Relaxed crystal structures

VO2 (C2), relaxed in r2SCAN+U:
{"group": "C2", "cell": {"a": 12.161, "b": 3.688, "c": 6.395, "beta": 107.19}, "sites": [["V", "4c", 0.1013, 0, 0.1882], ["V", "4c", 0.1934, 0.0371, 0.7743], ["O", "4c", 0.0571, 0.0256, 0.8688], ["O", "4c", 0.1359, 0.0376, 0.5053], ["O", "4c", 0.1363, 0.5312, 0.2031], ["O", "4c", 0.2362, 0.535, 0.8476]]}

SrV3O7 (Pmmn), relaxed in r2SCAN:
{"group": "Pmmn", "origin": 2, "cell": {"a": 5.259, "b": 10.493, "c": 5.392}, "sites": [["Sr", "2a", 0.25, 0.25, 0.143], ["V", "2b", 0.25, 0.75, 0.4099], ["V", "4e", 0.25, 0.0167, 0.6209], ["O", "2b", 0.25, 0.75, 0.1086], ["O", "4e", 0.25, 0.0484, 0.9136], ["O", "8g", 0.0132, 0.6207, 0.5386]]}

NaV2O4 (Pmmn), relaxed in r2SCAN:
{"group": "Pmmn", "origin": 2, "cell": {"a": 5.967, "b": 11.275, "c": 4.912}, "sites": [["Na", "2a", 0.25, 0.25, 0.1546], ["Na", "2b", 0.25, 0.75, 0.4723], ["V", "4c", 0, 0, 0], ["V", "4e", 0.25, 0.0096, 0.514], ["O", "4e", 0.25, 0.0965, 0.8341], ["O", "4e", 0.25, 0.5841, 0.1766], ["O", "8g", 0.0051, 0.5927, 0.6671]]}

GaTiOF5 (P1), relaxed in r2SCAN:
{"group": "P1", "cell": {"a": 5.12, "b": 5.107, "c": 5.304, "alpha": 91.11, "beta": 118.44, "gamma": 119.22}, "sites": [["Ga", "1a", 0, 0, 0], ["Ti", "1a", 0.0076, 0.4816, 0.4727], ["O", "1a", 0.0819, 0.3307, 0.248], ["F", "1a", 0.0944, 0.25, 0.751], ["F", "1a", 0.4991, 0.1511, 0.2573], ["F", "1a", 0.4958, 0.8413, 0.7482], ["F", "1a", 0.8962, 0.7423, 0.2459], ["F", "1a", 0.9128, 0.6669, 0.7539]]}

VF3 (R-3c), relaxed in r2SCAN:
{"group": "R-3c", "cell": {"a": 5.086, "c": 13.425}, "sites": [["V", "6b", 0, 0, 0], ["F", "18e", 0.3859, 0, 0.25]]}
